Relaxed crystal structures

BaNb2O6 (P21/c), relaxed in PBE:
{"group": "P2_1/c", "cell": {"a": 4.008, "b": 6.041, "c": 10.667, "beta": 90.45}, "sites": [["Ba", "2a", 0, 0, 0], ["Nb", "4e", 0.4601, 0.0429, 0.3513], ["O", "4e", 0.0011, 0.5781, 0.1483], ["O", "4e", 0.5032, 0.1227, 0.7994], ["O", "4e", 0.4972, 0.7016, 0.9653]]}

TbNbO4 (C2/c), relaxed in PBE:
{"group": "I2/a", "cell": {"a": 5.339, "b": 11.151, "c": 5.151, "beta": 93.48}, "sites": [["Tb", "4e", 0.25, 0.1223, 0], ["Nb", "4e", 0.25, 0.6401, 0], ["O", "8f", 0.0009, 0.7164, 0.1961], ["O", "8f", 0.9088, 0.4593, 0.2494]]}

Tb4Nb2O11 (P2), relaxed in PBE:
{"group": "P2", "cell": {"a": 8.555, "b": 5.467, "c": 5.39, "beta": 112.76}, "sites": [["Nb", "1a", 0, 0.306, 0], ["Nb", "1b", 0, 0.7221, 0.5], ["Tb", "2e", 0.3266, 0.744, 0.126], ["Tb", "2e", 0.3308, 0.2827, 0.6705], ["O", "2e", 0.145, 0.5807, 0.3261], ["O", "2e", 0.1537, 0.4537, 0.8364], ["O", "2e", 0.1573, 0.9396, 0.7211], ["O", "2e", 0.1757, 0.1053, 0.2253], ["O", "1d", 0.5, 0.5106, 0.5], ["O", "1c", 0.5, 0.0238, 0], ["O", "1c", 0.5, 0.526, 0]]}

Tb4Nb2O11 (P1), relaxed in PBE:
{"group": "P1", "cell": {"a": 8.346, "b": 5.481, "c": 5.411, "alpha": 89.97, "beta": 93.38, "gamma": 70.24}, "sites": [["Nb", "1a", 0, 0.306, 0.25], ["Nb", "1a", -0.0069, 0.7143, 0.7372], ["Tb", "1a", 0.3273, 0.5728, 0.1975], ["Tb", "1a", 0.3287, 0.1025, 0.7472], ["Tb", "1a", 0.6734, 0.3979, 0.7778], ["Tb", "1a", 0.6711, 0.951, 0.2368], ["O", "1a", 0.135, 0.4979, 0.492], ["O", "1a", 0.1532, 0.3673, 1.0033], ["O", "1a", 0.1572, 0.8413, 0.8704], ["O", "1a", 0.1777, 0.0106, 0.378], ["O", "1a", 0.8227, 0.5314, 0.468], ["O", "1a", 0.8504, 0.6352, -0.0206], ["O", "1a", 0.849, 0.1543, 0.0944], ["O", "1a", 0.8395, 1.011, 0.5889], ["O", "1a", 0.4944, 0.2654, 0.4844], ["O", "1a", 0.4998, 0.7577, 0.9942], ["O", "1a", 0.4995, 0.256, -0.0193]]}

Tb4Nb2O11 (Cm), relaxed in PBE:
{"group": "Cm", "cell": {"a": 6.674, "b": 10.804, "c": 6.531, "beta": 108.67}, "sites": [["Tb", "4b", 0, 0.1657, 0], ["Tb", "4b", 0.0041, 0.317, 0.5009], ["Nb", "2a", 0.058, 0, 0.5416], ["Nb", "2a", 0.527, 0, 0.9875], ["O", "2a", 0.1415, 0, 0.8577], ["O", "2a", 0.4085, 0, 0.6623], ["O", "2a", 0.8229, 0, 0.1196], ["O", "4b", 0.1446, 0.1422, 0.3752], ["O", "4b", 0.1524, 0.3088, 0.8589], ["O", "4b", 0.358, 0.3701, 0.5587], ["O", "4b", 0.4517, 0.1323, 0.1419]]}

Tm4Nb2O11 (Cm), relaxed in PBE:
{"group": "Cm", "cell": {"a": 6.559, "b": 10.662, "c": 6.402, "beta": 108.57}, "sites": [["Tm", "4b", 0, 0.1661, 0], ["Tm", "4b", 0.0056, 0.3156, 0.501], ["Nb", "2a", 0.0571, 0, 0.5366], ["Nb", "2a", 0.5279, 0, 0.9876], ["O", "2a", 0.1419, 0, 0.8608], ["O", "2a", 0.4133, 0, 0.6569], ["O", "2a", 0.831, 0, 0.1206], ["O", "4b", 0.1476, 0.1454, 0.3723], ["O", "4b", 0.1549, 0.3055, 0.8581], ["O", "4b", 0.3549, 0.3689, 0.5555], ["O", "4b", 0.4551, 0.1341, 0.1458]]}

Tm4Nb2O11 (P-1), relaxed in PBE:
{"group": "P-1", "cell": {"a": 6.256, "b": 6.397, "c": 6.51, "alpha": 62.77, "beta": 82.89, "gamma": 68.54}, "sites": [["Tm", "2i", 0.262, 0.5452, 0.8422], ["Tm", "2i", 0.2724, 0.273, 0.4531], ["Nb", "2i", 0.2435, 0.8819, 0.2335], ["O", "1a", 0, 0, 0], ["O", "2i", 0.107, 0.6573, 0.4767], ["O", "2i", 0.1378, 0.2486, 0.1525], ["O", "2i", 0.3352, 0.8739, 0.5518], ["O", "2i", 0.3505, 0.579, 0.1438], ["O", "2i", 0.4266, 0.2011, 0.7812]]}

Lu4Nb2O11 (P-1), relaxed in PBE:
{"group": "P-1", "cell": {"a": 6.241, "b": 6.404, "c": 6.511, "alpha": 62.72, "beta": 82.95, "gamma": 68.61}, "sites": [["Lu", "2i", 0.2621, 0.5442, 0.8424], ["Lu", "2i", 0.2731, 0.2731, 0.4523], ["Nb", "2i", 0.2426, 0.8823, 0.2337], ["O", "1a", 0, 0, 0], ["O", "2i", 0.106, 0.6576, 0.4766], ["O", "2i", 0.1377, 0.2485, 0.152], ["O", "2i", 0.3337, 0.8746, 0.5531], ["O", "2i", 0.3497, 0.58, 0.1429], ["O", "2i", 0.4266, 0.201, 0.7804]]}

Tm4Nb2O11 (P-1), relaxed in PBE:
{"group": "P-1", "cell": {"a": 7.126, "b": 5.31, "c": 6.844, "alpha": 61.83, "beta": 73.67, "gamma": 88.61}, "sites": [["Nb", "2i", 0.0787, 0.6437, 0.2134], ["Tm", "2i", 0.4302, 0.3491, 0.8184], ["Tm", "2i", 0.2679, -0.0135, 0.4591], ["O", "1a", 0, 0, 0], ["O", "2i", 0.1491, 0.5566, 0.7779], ["O", "2i", 0.3179, 0.9193, 0.1549], ["O", "2i", -0.0306, 0.747, 0.4634], ["O", "2i", 0.3044, 0.4512, 0.1374], ["O", "2i", 0.4569, 0.2286, 0.5363]]}

Tm4Nb2O11 (C2/m), relaxed in PBE:
{"group": "C2/m", "cell": {"a": 6.482, "b": 10.704, "c": 6.417, "beta": 110.58}, "sites": [["Tm", "8j", 0.2393, 0.3215, 0.2538], ["Nb", "4i", 0.2687, 0, 0.2655], ["O", "2a", 0, 0, 0], ["O", "4i", 0.6233, 0, 0.3903], ["O", "8j", 0.358, 0.1448, 0.1144], ["O", "8j", 0.1096, 0.1547, 0.3579]]}

Tm4Nb2O11 (P1), relaxed in PBE:
{"group": "P1", "cell": {"a": 7.737, "b": 5.3, "c": 6.103, "alpha": 65.84, "beta": 73.57, "gamma": 94.18}, "sites": [["Nb", "1a", 0.251, 0.038, 0.019], ["Nb", "1a", 0.7186, 0.942, 1.0325], ["Tm", "1a", 0.032, 0.7146, 0.6713], ["Tm", "1a", 0.5199, 0.707, 0.6787], ["Tm", "1a", 0.8602, 0.3408, 0.3895], ["Tm", "1a", 0.3385, 0.3719, 0.3653], ["O", "1a", -0.0669, 0.7792, 0.0342], ["O", "1a", 0.4421, 0.2838, 0.0198], ["O", "1a", 0.4669, 0.8125, 1.0297], ["O", "1a", 0.1028, 0.1249, 0.3086], ["O", "1a", 0.2164, 0.3843, 0.7602], ["O", "1a", 0.1339, 0.6453, 0.3179], ["O", "1a", 0.294, 0.9437, 0.6988], ["O", "1a", 0.7739, 0.8801, 0.6998], ["O", "1a", 0.6022, 0.5388, 0.3942], ["O", "1a", 0.8295, 0.3284, 0.7649], ["O", "1a", 0.6878, 0.0833, 0.2796]]}

Ba6Nb2O11 (P1), relaxed in PBE:
{"group": "P1", "cell": {"a": 6.303, "b": 6.274, "c": 8.984, "alpha": 90.94, "beta": 90.45, "gamma": 91.24}, "sites": [["Nb", "1a", 0, 0, 0], ["Nb", "1a", 0.5136, 0.4901, 0.5096], ["Ba", "1a", 0.0415, -0.0408, 0.502], ["Ba", "1a", 0.5032, 0.4984, 0.0014], ["Ba", "1a", 0.4843, 0.9744, 0.2266], ["Ba", "1a", 0.5163, 0.0207, 0.7716], ["Ba", "1a", 1.0156, 0.4697, 0.2217], ["Ba", "1a", -0.0062, 0.5292, 0.7725], ["O", "1a", 0.0594, 0.035, 0.2247], ["O", "1a", 0.9317, 0.9736, 0.7782], ["O", "1a", 0.7295, 0.1593, 0.0359], ["O", "1a", 0.2731, 0.84, 0.9805], ["O", "1a", 0.1604, 0.2737, 0.9663], ["O", "1a", 0.8474, 0.7188, 0.0274], ["O", "1a", 0.4278, 0.5472, 0.2977], ["O", "1a", 0.5982, 0.4302, 0.7203], ["O", "1a", 0.8018, 0.586, 0.4738], ["O", "1a", 0.3156, 0.6932, 0.5829], ["O", "1a", 0.4234, 0.1947, 0.4903]]}

Tm4Nb2O11 (P-1), relaxed in PBE:
{"group": "P-1", "cell": {"a": 6.322, "b": 6.351, "c": 6.367, "alpha": 109.07, "beta": 99.94, "gamma": 59.77}, "sites": [["Nb", "2i", 0.186, 0.1811, 1.0024], ["Tm", "1e", 0.5, 0.5, 0], ["Tm", "1f", 0.5, 0, 0.5], ["Tm", "2i", 0.8262, 0.3412, 0.5301], ["O", "1a", 0, 0, 0], ["O", "2i", 0.1411, 0.2879, 0.331], ["O", "2i", 0.4834, 0.8726, 0.0859], ["O", "2i", 0.1828, 1.0328, 0.6623], ["O", "2i", 0.8436, 0.4542, 0.9086], ["O", "2i", 0.53, 0.6046, 0.362]]}

Tm4Nb2O11 (P1), relaxed in PBE:
{"group": "P1", "cell": {"a": 6.323, "b": 6.373, "c": 6.353, "alpha": 109.11, "beta": 100.02, "gamma": 59.31}, "sites": [["Nb", "1a", 0.16, 0.183, 0.01], ["Nb", "1a", 0.7842, 0.8161, 0.0019], ["Tm", "1a", 0.5257, 0.4496, 0.0068], ["Tm", "1a", 0.4876, -0.0107, 0.5099], ["Tm", "1a", 0.8207, 0.3232, 0.5271], ["Tm", "1a", 0.1708, 0.6441, 0.4763], ["O", "1a", 0.9155, 0.0719, 0.0294], ["O", "1a", 0.1451, 0.2737, 0.3407], ["O", "1a", 0.4557, 0.8506, 0.0715], ["O", "1a", 0.1587, 0.0177, 0.6666], ["O", "1a", 0.8351, 0.4548, 0.904], ["O", "1a", 0.4881, 0.1074, 0.9024], ["O", "1a", 0.151, 0.5376, 0.0946], ["O", "1a", 0.8625, 0.7091, 0.6804], ["O", "1a", 0.797, 0.9495, 0.3352], ["O", "1a", 0.5256, 0.5969, 0.3712], ["O", "1a", 0.4724, 0.3775, 0.6443]]}

Ba6Nb2O11 (P1), relaxed in PBE:
{"group": "P1", "cell": {"a": 6.368, "b": 6.273, "c": 8.797, "alpha": 90.76, "beta": 90.14, "gamma": 91.23}, "sites": [["Nb", "1a", 0, 0, 0], ["Nb", "1a", 0.4864, 0.4795, 0.4927], ["Ba", "1a", -0.0075, -0.0298, 0.5049], ["Ba", "1a", 0.5058, 0.4971, 0.9838], ["Ba", "1a", 0.4865, 0.9909, 0.2206], ["Ba", "1a", 0.5027, -0.0218, 0.7379], ["Ba", "1a", 0.9881, 0.4477, 0.2249], ["Ba", "1a", 0.021, 0.4822, 0.7583], ["O", "1a", 0.0793, 0.0254, 0.2258], ["O", "1a", 0.9195, 1.0485, 0.7882], ["O", "1a", 0.7444, 0.1985, 0.0555], ["O", "1a", 0.2534, 0.8301, 0.9561], ["O", "1a", 0.1762, 0.2828, 0.991], ["O", "1a", 0.819, 0.7472, 0.0352], ["O", "1a", 0.4404, 0.5414, 0.2844], ["O", "1a", 0.7026, 0.6473, 0.5954], ["O", "1a", 0.2989, 0.2712, 0.5874], ["O", "1a", 0.2822, 0.6974, 0.5726], ["O", "1a", 0.683, 0.2449, 0.4545]]}

TmNbO4 (C2/c), relaxed in PBE:
{"group": "I2/a", "cell": {"a": 5.254, "b": 10.958, "c": 5.095, "beta": 93.67}, "sites": [["Tm", "4e", 0.25, 0.1222, 0], ["Nb", "4e", 0.25, 0.64, 0], ["O", "8f", -0.0017, 0.7169, 0.2022], ["O", "8f", 0.9133, 0.4608, 0.2526]]}
